Relaxed structures: Ag(111) on LaAlO3(10−14) (rhombohedral perovskite structure)

The metal film is strained to fit the substrate, and the learned potential PET-MAD placed it. DFT then relaxed the substrate's upper half and the film's two nearest planes, with the rest of the film rigid.

The substrate's slab alone (16 Al, 16 La and 48 O atoms), relaxed in r2SCAN+rVV10:
80
Lattice="-6.1739 -4.3695 0 6.185 -8.7391 0 0 0 30.3848" pbc="T T F"
O -0.94 -11.727 5.5
O 0.993 -7.912 5.5
O -4.033 -7.357 5.5
O -2.1 -3.542 5.5
La 0.005 -9.826 6.442
La 3.1 -7.653 6.442
La -3.088 -5.456 6.442
La 0.007 -3.283 6.442
O 4.621 -9.794 6.476
O -1.509 -7.679 6.476
O 1.528 -5.425 6.476
O -4.602 -3.309 6.476
Al -0.106 -12.923 6.59
Al -3.198 -8.553 6.59
Al 0.142 -6.727 6.59
Al -2.95 -2.358 6.59
O 2.24 -9.774 7.612
O 3.891 -5.561 7.612
O -0.852 -5.405 7.612
O 0.799 -1.192 7.612
O -0.627 -12.09 8.087
O -3.719 -7.72 8.087
O 0.755 -7.495 8.087
O -2.338 -3.126 8.087
Al -1.525 -10.909 9.183
O -0.041 -9.735 9.175
Al 1.569 -8.734 9.183
O 3.17 -7.725 9.175
La -1.523 -7.638 9.212
Al -4.617 -6.54 9.183
La 1.563 -5.452 9.212
O -3.133 -5.365 9.175
Al -1.523 -4.365 9.183
O 0.077 -3.355 9.175
La -4.616 -3.268 9.212
La -1.53 -1.082 9.212
O 2.301 -9.94 10.459
O -0.791 -5.57 10.459
O 3.755 -5.448 10.459
O 0.663 -1.079 10.459
O -0.699 -11.88 10.608
O 0.928 -7.633 10.608
O -3.792 -7.511 10.608
O -2.165 -3.263 10.608
Al 0.031 -13.087 11.883
La 0.031 -9.814 11.854
O 4.605 -9.727 11.891
Al -3.061 -8.717 11.883
O -1.451 -7.716 11.891
La 3.119 -7.631 11.854
Al 0.033 -6.542 11.883
La -3.061 -5.445 11.854
O 1.512 -5.357 11.891
O -4.544 -3.347 11.891
La 0.027 -3.262 11.854
Al -3.059 -2.173 11.883
O 2.228 -9.731 12.978
O 3.928 -5.587 12.978
O -0.865 -5.362 12.978
O 0.835 -1.217 12.978
O -0.64 -12.048 13.454
O -3.732 -7.678 13.454
O 0.79 -7.521 13.454
O -2.303 -3.151 13.454
Al -1.635 -10.726 14.474
Al 1.706 -8.899 14.474
Al -4.727 -6.356 14.474
Al -1.387 -4.53 14.474
O 0.017 -9.774 14.587
La 4.674 -9.8 14.624
O 3.153 -7.658 14.587
La -1.497 -7.628 14.623
O -3.075 -5.404 14.587
La 1.581 -5.431 14.624
La -4.59 -3.258 14.623
O 0.06 -3.288 14.587
O 2.54 -10.095 15.565
O -2.485 -9.542 15.565
O -0.553 -5.725 15.565
O -5.577 -5.172 15.565

The strained film alone (44 Ag atoms), relaxed in r2SCAN+rVV10:
44
Lattice="-6.1739 -4.3695 0 6.185 -8.7391 0 0 0 30.3848" pbc="T T F"
Ag 1.412 -11.631 17.853
Ag 3.095 -9.247 17.853
Ag 0.286 -8.85 17.853
Ag -2.522 -8.453 17.853
Ag 4.778 -6.864 17.853
Ag 1.969 -6.467 17.853
Ag -0.839 -6.069 17.853
Ag -3.648 -5.672 17.853
Ag 0.844 -3.686 17.853
Ag -1.965 -3.289 17.853
Ag -0.282 -0.905 17.853
Ag -0.144 -12.354 20.175
Ag 1.539 -9.971 20.175
Ag -1.269 -9.574 20.175
Ag 3.222 -7.588 20.175
Ag 0.414 -7.19 20.175
Ag -2.395 -6.793 20.175
Ag 2.097 -4.807 20.175
Ag -0.712 -4.41 20.175
Ag -3.52 -4.012 20.175
Ag 0.971 -2.026 20.175
Ag -1.837 -1.629 20.175
Ag 2.796 -11.099 22.486
Ag -0.013 -10.702 22.486
Ag 4.478 -8.716 22.486
Ag 1.67 -8.319 22.486
Ag -1.138 -7.922 22.486
Ag 3.353 -5.935 22.486
Ag 0.544 -5.538 22.486
Ag -2.264 -5.141 22.486
Ag -5.072 -4.744 22.486
Ag 2.227 -3.155 22.486
Ag -0.581 -2.758 22.486
Ag 1.298 -11.761 24.838
Ag 2.981 -9.378 24.838
Ag 0.173 -8.981 24.838
Ag -2.635 -8.584 24.838
Ag 4.664 -6.995 24.838
Ag 1.856 -6.597 24.838
Ag -0.953 -6.2 24.838
Ag -3.761 -5.803 24.838
Ag 0.73 -3.817 24.838
Ag -2.078 -3.42 24.838
Ag -0.395 -1.036 24.838
